Relaxed surfaces of CrOF (Pmn21)

Miller indices refer to the conventional cell with roughly a = 3.0 Å, b = 4.6 Å, c = 4.5 Å. A slab's termination, or an adsorbate's site, needn't be the most stable one. Unless it was free, the lattice is the bulk crystal's, which may come from another functional.

A (010) slab (6 Cr, 6 F and 6 O atoms), relaxed in r2SCAN+rVV10+U:
18
Lattice="3.0017 0 0 0 4.5434 0 0 0 27.5051" pbc="T T F"
F 0 1.45 7.143
Cr 1.501 2.232 8.166
O 0 3.224 8.821
O 1.501 0.913 9.475
Cr 0 4.529 10.169
F 1.501 3.566 11.162
F 0 1.298 11.749
Cr 1.501 2.256 12.742
O 0 3.169 13.457
O 1.501 0.897 14.048
Cr 0 4.527 14.763
F 1.501 3.57 15.756
F 0 1.294 16.343
Cr 1.501 2.257 17.336
O 0 3.184 18.03
O 1.501 0.952 18.684
Cr 0 4.503 19.339
F 1.501 3.721 20.362
